Relaxed structures from a DFT study of SiHCl2 adsorbed on Co/Si-terminated CoSi(100) precovered with 8.5 Cl per nm²

They can include metastable forms and reference structures, such as a clean host or a free molecule. Learned potentials proposed many of the starting structures, and made any amorphous part.

A slab (Cl12Co48HSi49), relaxed in rev-vdW-DF2 with the first 48 atoms held:
110
Lattice="12.4992 0 0 -3.1248 9.3744 0 0 0 25" pbc="T T F"
Co 0 2.219 6
Co 6.25 2.219 6
Co 3.125 5.344 6
Co 9.374 5.344 6
Co 0 8.469 6
Co 6.25 8.469 6
Si 0.983 0 6.055
Si 7.232 0 6.055
Si 4.107 3.125 6.055
Si 10.357 3.125 6.055
Si 0.983 6.25 6.055
Si 7.232 6.25 6.055
Si 4.687 0.58 6.874
Si 10.937 0.58 6.874
Co 2.468 1.562 6.929
Co 8.718 1.562 6.929
Si 1.562 3.704 6.874
Si 7.812 3.704 6.874
Co -0.657 4.687 6.929
Co 5.593 4.687 6.929
Si -1.562 6.829 6.874
Si 4.687 6.829 6.874
Co 2.468 7.812 6.929
Co 8.718 7.812 6.929
Co 4.687 2.468 8.21
Co 10.937 2.468 8.21
Co 1.562 5.593 8.21
Co 7.812 5.593 8.21
Co -1.562 8.718 8.21
Co 4.687 8.718 8.21
Si 0.58 1.562 8.264
Si 6.829 1.562 8.264
Si 3.704 4.687 8.264
Si 9.954 4.687 8.264
Si 0.58 7.812 8.264
Si 6.829 7.812 8.264
Co 5.344 0 9.139
Co 11.594 0 9.139
Si 3.125 0.983 9.084
Si 9.374 0.983 9.084
Co 2.219 3.125 9.139
Co 8.469 3.125 9.139
Si 0 4.107 9.084
Si 6.25 4.107 9.084
Co -0.906 6.25 9.139
Co 5.344 6.25 9.139
Si 3.125 7.232 9.084
Si 9.374 7.232 9.084
Co 0.014 2.221 10.403
Co 6.261 2.225 10.406
Co 3.106 5.346 10.437
Co 9.362 5.342 10.426
Co -0.012 8.453 10.428
Co 6.248 8.454 10.423
Si 4.091 3.115 10.466
Si 10.358 3.109 10.472
Si 0.98 6.227 10.538
Si 7.234 6.231 10.525
Si -2.139 9.366 10.494
Si 4.109 9.361 10.507
Si 4.661 0.543 11.324
Si 10.899 0.545 11.332
Co 2.486 1.536 11.289
Co 8.736 1.533 11.288
Si 1.565 3.705 11.331
Si 7.854 3.7 11.3
Co -0.631 4.635 11.32
Co 5.62 4.644 11.288
Si 4.689 6.803 11.275
Co 8.756 7.775 11.336
Si -1.547 6.764 11.352
Co 2.509 7.767 11.364
Co 4.727 2.443 12.546
Co 10.988 2.438 12.561
Si 6.9 1.499 12.7
Si 0.627 1.557 12.686
Si 9.99 4.642 12.73
Co 1.599 5.628 12.746
Si 6.869 7.845 12.713
Si 0.601 7.885 12.691
Co 4.7 8.618 12.665
Co -1.559 8.656 12.65
Si 3.716 4.692 12.778
Co 7.871 5.63 12.832
Co 2.271 3.067 13.39
Co 8.475 3.083 13.407
Si 6.291 3.864 13.35
Co 5.419 6.104 13.354
Co 2.272 9.275 13.417
Co 8.503 9.278 13.439
Co -0.908 6.085 13.513
Si 9.402 7.172 13.552
Si 0.058 3.839 13.686
Si 3.321 7.133 13.767
Si 3.724 1.432 14.277
Si 9.962 1.419 14.273
Cl -0.941 9.327 14.821
Cl 5.333 9.305 14.823
Cl 0.855 6.383 14.86
H 5.322 6.361 14.861
Si 6.878 5.737 14.988
Cl 10.31 6.418 15.417
Cl 5.207 0.544 15.645
Cl 11.476 0.467 15.636
Cl 9.081 2.845 15.682
Cl 2.915 2.958 15.652
Cl -0.252 3.622 15.776
Cl 3.448 6.998 15.954
Cl 6.225 4.029 16.105
Cl 7.381 6.925 16.593

A slab (Cl12Co48HSi49), relaxed in rev-vdW-DF2 with the first 48 atoms held:
110
Lattice="12.4992 0 0 -3.1248 9.3744 0 0 0 25" pbc="T T F"
Co 0 2.219 6
Co 6.25 2.219 6
Co 3.125 5.344 6
Co 9.374 5.344 6
Co 0 8.469 6
Co 6.25 8.469 6
Si 0.983 0 6.055
Si 7.232 0 6.055
Si 4.107 3.125 6.055
Si 10.357 3.125 6.055
Si 0.983 6.25 6.055
Si 7.232 6.25 6.055
Si 4.687 0.58 6.874
Si 10.937 0.58 6.874
Co 2.468 1.562 6.929
Co 8.718 1.562 6.929
Si 1.562 3.704 6.874
Si 7.812 3.704 6.874
Co -0.657 4.687 6.929
Co 5.593 4.687 6.929
Si -1.562 6.829 6.874
Si 4.687 6.829 6.874
Co 2.468 7.812 6.929
Co 8.718 7.812 6.929
Co 4.687 2.468 8.21
Co 10.937 2.468 8.21
Co 1.562 5.593 8.21
Co 7.812 5.593 8.21
Co -1.562 8.718 8.21
Co 4.687 8.718 8.21
Si 0.58 1.562 8.264
Si 6.829 1.562 8.264
Si 3.704 4.687 8.264
Si 9.954 4.687 8.264
Si 0.58 7.812 8.264
Si 6.829 7.812 8.264
Co 5.344 0 9.139
Co 11.594 0 9.139
Si 3.125 0.983 9.084
Si 9.374 0.983 9.084
Co 2.219 3.125 9.139
Co 8.469 3.125 9.139
Si 0 4.107 9.084
Si 6.25 4.107 9.084
Co -0.906 6.25 9.139
Co 5.344 6.25 9.139
Si 3.125 7.232 9.084
Si 9.374 7.232 9.084
Co 0.009 2.231 10.396
Co 6.265 2.228 10.402
Co 3.131 5.346 10.411
Co 9.381 5.343 10.432
Co 6.239 8.446 10.429
Co 0.002 8.464 10.422
Si 4.107 3.103 10.474
Si 10.356 3.113 10.485
Si 0.979 6.242 10.494
Si 7.239 6.216 10.526
Si -2.14 9.367 10.504
Si 4.101 9.364 10.49
Si 10.902 0.536 11.337
Co 2.481 1.543 11.294
Co 8.739 1.522 11.28
Si 1.562 3.683 11.319
Si 7.846 3.682 11.319
Co 5.63 4.627 11.334
Co -0.64 4.656 11.324
Si -1.532 6.799 11.306
Si 4.7 6.777 11.315
Co 2.482 7.791 11.32
Si 4.626 0.524 11.373
Co 8.767 7.754 11.364
Co 4.762 2.437 12.565
Co 11.02 2.449 12.56
Co 1.563 5.598 12.61
Co 4.651 8.634 12.626
Co -1.521 8.668 12.636
Si 0.629 1.584 12.695
Si 6.878 1.55 12.682
Si 3.707 4.66 12.69
Co 7.809 5.541 12.719
Si 6.831 7.811 12.682
Si 10.028 4.628 12.798
Si 0.618 7.749 12.824
Co 8.555 3.012 13.386
Co 2.297 3.103 13.41
Co 5.322 6.102 13.429
Co 8.511 9.268 13.412
Co -0.92 6.132 13.51
Si 3.098 7.113 13.529
Co 2.257 9.252 13.467
Si 6.348 3.881 13.643
Si 9.509 7.145 13.564
Si 0.11 4.044 13.732
Si 9.969 1.356 14.262
Si 3.784 1.487 14.325
Cl 2.166 0.106 14.767
Cl 5.253 9.283 14.766
Cl 8.147 6.202 15.024
Cl 4.104 6.44 15.382
Cl 11.329 0.255 15.641
Cl 5.184 0.384 15.681
Cl 9.111 2.822 15.655
Cl 3.014 2.98 15.687
Cl -0.078 3.258 15.7
Cl 6.1 3.825 15.745
Si -1.088 6.21 15.821
H 10.764 5.031 16.437
Cl 0.853 6.426 16.584
Cl -2.109 7.67 16.97

A slab (Cl12Co48HSi49), relaxed in rev-vdW-DF2 with the first 48 atoms held:
110
Lattice="12.4992 0 0 -3.1248 9.3744 0 0 0 25" pbc="T T F"
Co 0 2.219 6
Co 6.25 2.219 6
Co 3.125 5.344 6
Co 9.374 5.344 6
Co 0 8.469 6
Co 6.25 8.469 6
Si 0.983 0 6.055
Si 7.232 0 6.055
Si 4.107 3.125 6.055
Si 10.357 3.125 6.055
Si 0.983 6.25 6.055
Si 7.232 6.25 6.055
Si 4.687 0.58 6.874
Si 10.937 0.58 6.874
Co 2.468 1.562 6.929
Co 8.718 1.562 6.929
Si 1.562 3.704 6.874
Si 7.812 3.704 6.874
Co -0.657 4.687 6.929
Co 5.593 4.687 6.929
Si -1.562 6.829 6.874
Si 4.687 6.829 6.874
Co 2.468 7.812 6.929
Co 8.718 7.812 6.929
Co 4.687 2.468 8.21
Co 10.937 2.468 8.21
Co 1.562 5.593 8.21
Co 7.812 5.593 8.21
Co -1.562 8.718 8.21
Co 4.687 8.718 8.21
Si 0.58 1.562 8.264
Si 6.829 1.562 8.264
Si 3.704 4.687 8.264
Si 9.954 4.687 8.264
Si 0.58 7.812 8.264
Si 6.829 7.812 8.264
Co 5.344 0 9.139
Co 11.594 0 9.139
Si 3.125 0.983 9.084
Si 9.374 0.983 9.084
Co 2.219 3.125 9.139
Co 8.469 3.125 9.139
Si 0 4.107 9.084
Si 6.25 4.107 9.084
Co -0.906 6.25 9.139
Co 5.344 6.25 9.139
Si 3.125 7.232 9.084
Si 9.374 7.232 9.084
Co 0.024 2.229 10.419
Co 6.238 2.225 10.416
Co 3.155 5.325 10.417
Co 9.383 5.348 10.405
Co -0.007 8.46 10.432
Co 6.25 8.466 10.419
Si 7.227 0.002 10.502
Si 4.108 3.102 10.513
Si 10.357 3.108 10.476
Si 0.997 6.233 10.464
Si 7.234 6.251 10.466
Si -2.14 9.369 10.522
Si 10.893 0.54 11.349
Co 8.74 1.542 11.292
Co 2.489 1.561 11.343
Si 1.607 3.665 11.327
Si 7.816 3.667 11.307
Si -1.554 6.779 11.295
Si 4.728 6.806 11.287
Co 2.513 7.767 11.307
Co 8.741 7.786 11.323
Si 4.638 0.566 11.361
Co 5.612 4.645 11.351
Co -0.646 4.655 11.367
Co 1.577 5.581 12.548
Co 7.791 5.58 12.533
Co 11.015 2.451 12.564
Co 4.683 8.68 12.623
Si 0.661 1.486 12.744
Si 6.896 1.578 12.704
Co 4.784 2.47 12.685
Si 9.916 4.72 12.706
Si 0.613 7.802 12.678
Co -1.625 8.532 12.658
Si 3.756 4.625 12.79
Si 6.862 7.796 12.752
Co 8.538 3.091 13.421
Co 5.354 6.166 13.418
Si 3.223 7.061 13.44
Co 2.227 9.297 13.423
Co 8.494 9.278 13.425
Si 0.046 3.932 13.498
Co -0.918 6.178 13.495
Co 2.201 3.146 13.62
Si 6.393 4.043 13.718
Si 9.225 7.06 13.666
Si 9.975 1.44 14.267
Si 4.267 1.477 14.589
Cl 8.375 0.031 14.779
Cl -0.802 8.019 14.795
Cl 2.429 4.665 15.262
Cl 2.503 7.931 15.312
Cl -0.748 4.734 15.362
Cl 2.314 1.577 15.479
Cl 11.451 0.537 15.665
Cl 9.08 2.902 15.67
Cl 5.618 6.557 15.687
Cl 8.939 6.609 15.714
Si 5.839 4.438 16.05
Cl 5.385 1.631 16.395
H 4.476 4.185 16.548
Cl 7.072 4.388 17.716

A slab (Cl12Co48HSi49), relaxed in rev-vdW-DF2 with the first 48 atoms held:
110
Lattice="12.4992 0 0 -3.1248 9.3744 0 0 0 25" pbc="T T F"
Co 0 2.219 6
Co 6.25 2.219 6
Co 3.125 5.344 6
Co 9.374 5.344 6
Co 0 8.469 6
Co 6.25 8.469 6
Si 0.983 0 6.055
Si 7.232 0 6.055
Si 4.107 3.125 6.055
Si 10.357 3.125 6.055
Si 0.983 6.25 6.055
Si 7.232 6.25 6.055
Si 4.687 0.58 6.874
Si 10.937 0.58 6.874
Co 2.468 1.562 6.929
Co 8.718 1.562 6.929
Si 1.562 3.704 6.874
Si 7.812 3.704 6.874
Co -0.657 4.687 6.929
Co 5.593 4.687 6.929
Si -1.562 6.829 6.874
Si 4.687 6.829 6.874
Co 2.468 7.812 6.929
Co 8.718 7.812 6.929
Co 4.687 2.468 8.21
Co 10.937 2.468 8.21
Co 1.562 5.593 8.21
Co 7.812 5.593 8.21
Co -1.562 8.718 8.21
Co 4.687 8.718 8.21
Si 0.58 1.562 8.264
Si 6.829 1.562 8.264
Si 3.704 4.687 8.264
Si 9.954 4.687 8.264
Si 0.58 7.812 8.264
Si 6.829 7.812 8.264
Co 5.344 0 9.139
Co 11.594 0 9.139
Si 3.125 0.983 9.084
Si 9.374 0.983 9.084
Co 2.219 3.125 9.139
Co 8.469 3.125 9.139
Si 0 4.107 9.084
Si 6.25 4.107 9.084
Co -0.906 6.25 9.139
Co 5.344 6.25 9.139
Si 3.125 7.232 9.084
Si 9.374 7.232 9.084
Si 7.232 0.006 10.437
Co 0.007 2.219 10.424
Co 6.276 2.233 10.409
Co 3.108 5.335 10.421
Co 9.364 5.366 10.421
Co -0.012 8.453 10.422
Co 6.264 8.464 10.403
Si 4.112 3.117 10.469
Si 10.344 3.148 10.498
Si 0.979 6.231 10.527
Si -2.142 9.355 10.521
Si 7.239 6.221 10.553
Si 4.645 0.541 11.332
Si 10.938 0.569 11.288
Co 2.488 1.537 11.292
Co 8.744 1.528 11.313
Si 1.607 3.713 11.297
Si 7.839 3.705 11.343
Co 5.625 4.644 11.33
Co -0.621 4.655 11.303
Si -1.565 6.782 11.302
Si 4.688 6.761 11.32
Co 2.484 7.777 11.306
Co 8.72 7.774 11.447
Co 4.688 8.688 12.486
Co 4.737 2.444 12.551
Co 10.938 2.465 12.575
Si 0.662 1.51 12.731
Si 6.857 1.523 12.718
Si 3.749 4.668 12.74
Si 0.635 7.859 12.719
Si 6.774 7.897 12.713
Co -1.558 8.619 12.678
Co 7.886 5.552 12.759
Co 1.645 5.666 12.844
Si 10.007 4.612 13.23
Si 0.076 3.896 13.344
Co 8.496 2.959 13.413
Co 2.235 3.099 13.399
Co -0.807 6.096 13.395
Co 2.305 9.278 13.429
Co 8.412 9.37 13.428
Co 5.354 6.136 13.503
Si 3.222 7.223 13.556
Si 9.316 0.798 13.693
Si 6.286 3.847 13.669
Si 9.593 7.123 13.716
Si 3.755 1.445 14.284
Cl 7.123 6.465 14.824
Cl -0.844 9.308 14.783
H -0.919 6.372 14.891
Si 0.68 5.804 15.029
Cl 11.864 1.135 15.236
Cl 9.391 3.848 15.322
Cl 4.104 6.466 15.431
Cl 5.298 0.544 15.6
Cl 8.712 0.416 15.683
Cl 2.87 2.855 15.675
Cl 6.079 3.667 15.77
Cl 9.646 7.277 15.876
Cl 0.151 4.182 16.258
Cl 1.163 7.114 16.548

A slab (Cl12Co48HSi49), relaxed in rev-vdW-DF2 with the first 48 atoms held:
110
Lattice="12.4992 0 0 -3.1248 9.3744 0 0 0 25" pbc="T T F"
Co 0 2.219 6
Co 6.25 2.219 6
Co 3.125 5.344 6
Co 9.374 5.344 6
Co 0 8.469 6
Co 6.25 8.469 6
Si 0.983 0 6.055
Si 7.232 0 6.055
Si 4.107 3.125 6.055
Si 10.357 3.125 6.055
Si 0.983 6.25 6.055
Si 7.232 6.25 6.055
Si 4.687 0.58 6.874
Si 10.937 0.58 6.874
Co 2.468 1.562 6.929
Co 8.718 1.562 6.929
Si 1.562 3.704 6.874
Si 7.812 3.704 6.874
Co -0.657 4.687 6.929
Co 5.593 4.687 6.929
Si -1.562 6.829 6.874
Si 4.687 6.829 6.874
Co 2.468 7.812 6.929
Co 8.718 7.812 6.929
Co 4.687 2.468 8.21
Co 10.937 2.468 8.21
Co 1.562 5.593 8.21
Co 7.812 5.593 8.21
Co -1.562 8.718 8.21
Co 4.687 8.718 8.21
Si 0.58 1.562 8.264
Si 6.829 1.562 8.264
Si 3.704 4.687 8.264
Si 9.954 4.687 8.264
Si 0.58 7.812 8.264
Si 6.829 7.812 8.264
Co 5.344 0 9.139
Co 11.594 0 9.139
Si 3.125 0.983 9.084
Si 9.374 0.983 9.084
Co 2.219 3.125 9.139
Co 8.469 3.125 9.139
Si 0 4.107 9.084
Si 6.25 4.107 9.084
Co -0.906 6.25 9.139
Co 5.344 6.25 9.139
Si 3.125 7.232 9.084
Si 9.374 7.232 9.084
Co -0.004 2.216 10.416
Co 6.252 2.229 10.408
Co 3.147 5.353 10.404
Co 9.402 5.363 10.412
Co 0.001 8.463 10.42
Co 6.266 8.47 10.417
Si 4.109 3.12 10.477
Si 10.348 3.121 10.54
Si 7.247 6.233 10.498
Si 0.987 6.259 10.476
Si -2.137 9.357 10.513
Si 4.096 9.371 10.466
Si 10.936 0.573 11.323
Co 8.749 1.506 11.325
Co 2.493 1.551 11.279
Si 1.582 3.697 11.292
Si 7.831 3.665 11.314
Co -0.649 4.65 11.336
Co 5.62 4.655 11.334
Si -1.518 6.785 11.311
Si 4.702 6.781 11.309
Co 2.491 7.782 11.322
Si 4.628 0.529 11.375
Co 8.716 7.796 11.419
Co 1.632 5.626 12.539
Co 4.681 8.669 12.527
Co 4.727 2.467 12.569
Co 7.862 5.534 12.587
Co -1.563 8.624 12.645
Si 6.827 1.545 12.714
Si 0.693 1.551 12.685
Co 11.019 2.449 12.681
Si 6.8 7.826 12.736
Si 3.754 4.718 12.77
Si 0.648 7.768 12.813
Si 10.018 4.619 13.074
Co 8.488 2.979 13.403
Co 2.259 3.12 13.417
Co 2.295 9.274 13.442
Co 11.513 0.022 13.515
Si 0.189 4.113 13.508
Co -0.835 6.112 13.521
Co 5.453 6.139 13.465
Si 9.506 7.017 13.513
Si 9.252 0.776 13.688
Si 6.327 3.956 13.698
Si 3.238 7.153 13.686
Si 3.719 1.468 14.317
Cl 2.108 0.032 14.725
Cl 11.669 1.686 15.005
Cl 9.242 3.901 15.27
Cl 8.722 7.856 15.333
Cl 5.826 6.611 15.508
Cl 5.109 0.398 15.636
Cl 2.637 6.567 15.613
Cl 8.665 0.529 15.692
Cl 2.81 2.914 15.677
Cl 6.079 3.472 15.733
Si -0.896 6.046 15.847
H 10.24 5.92 16.421
Cl 0.08 4.333 16.615
Cl -0.151 7.526 17.126

A slab (Cl10Co48Si48), relaxed in rev-vdW-DF2 with the first 48 atoms held:
106
Lattice="12.4992 0 0 -3.1248 9.3744 0 0 0 25" pbc="T T F"
Co 0 2.219 6
Co 6.25 2.219 6
Co 3.125 5.344 6
Co 9.374 5.344 6
Co 0 8.469 6
Co 6.25 8.469 6
Si 0.983 0 6.055
Si 7.232 0 6.055
Si 4.107 3.125 6.055
Si 10.357 3.125 6.055
Si 0.983 6.25 6.055
Si 7.232 6.25 6.055
Si 4.687 0.58 6.874
Si 10.937 0.58 6.874
Co 2.468 1.562 6.929
Co 8.718 1.562 6.929
Si 1.562 3.704 6.874
Si 7.812 3.704 6.874
Co -0.657 4.687 6.929
Co 5.593 4.687 6.929
Si -1.562 6.829 6.874
Si 4.687 6.829 6.874
Co 2.468 7.812 6.929
Co 8.718 7.812 6.929
Co 4.687 2.468 8.21
Co 10.937 2.468 8.21
Co 1.562 5.593 8.21
Co 7.812 5.593 8.21
Co -1.562 8.718 8.21
Co 4.687 8.718 8.21
Si 0.58 1.562 8.264
Si 6.829 1.562 8.264
Si 3.704 4.687 8.264
Si 9.954 4.687 8.264
Si 0.58 7.812 8.264
Si 6.829 7.812 8.264
Co 5.344 0 9.139
Co 11.594 0 9.139
Si 3.125 0.983 9.084
Si 9.374 0.983 9.084
Co 2.219 3.125 9.139
Co 8.469 3.125 9.139
Si 0 4.107 9.084
Si 6.25 4.107 9.084
Co -0.906 6.25 9.139
Co 5.344 6.25 9.139
Si 3.125 7.232 9.084
Si 9.374 7.232 9.084
Co 0.014 2.197 10.406
Co 6.264 2.243 10.425
Co 3.153 5.348 10.405
Co 9.393 5.353 10.419
Co 0.002 8.467 10.421
Co 6.274 8.477 10.427
Si 7.226 0.008 10.468
Si 4.112 3.118 10.489
Si 10.353 3.12 10.491
Si 7.239 6.24 10.491
Si 0.995 6.257 10.464
Si -2.132 9.361 10.519
Si 10.965 0.571 11.308
Co 2.49 1.546 11.302
Si 1.592 3.682 11.286
Co -0.647 4.636 11.282
Si -1.532 6.795 11.282
Si 4.696 6.795 11.314
Co 2.502 7.783 11.318
Si 4.64 0.542 11.366
Co 8.73 1.547 11.365
Si 7.838 3.671 11.353
Co 5.605 4.666 11.364
Co 8.716 7.811 11.401
Co 1.611 5.605 12.523
Co 4.691 8.697 12.529
Co 4.723 2.469 12.594
Co 10.974 2.462 12.583
Co 7.811 5.544 12.582
Si 0.653 1.537 12.727
Si 6.824 1.588 12.747
Co -1.574 8.618 12.662
Si 3.727 4.705 12.78
Si 0.651 7.798 12.759
Si 6.816 7.79 12.757
Si 9.976 4.624 12.975
Co -0.856 6.135 13.344
Co 2.241 3.079 13.427
Si 0.135 4.043 13.403
Co 2.3 9.293 13.43
Si 9.393 0.785 13.502
Co 5.365 6.197 13.481
Si 9.463 7.01 13.472
Co 11.547 0.024 13.56
Co 8.51 3.022 13.612
Si 6.306 4.019 13.72
Si 3.177 7.159 13.689
Si 3.671 1.416 14.312
Cl -0.93 9.224 14.819
Cl 11.775 1.519 15.21
Cl 9.501 4.248 15.286
Cl 8.438 1.276 15.368
Cl 8.806 7.643 15.394
Cl 5.595 7.039 15.468
Cl 2.341 6.53 15.556
Cl 5.14 0.485 15.657
Cl 2.716 2.87 15.694
Cl 6.001 3.756 15.787
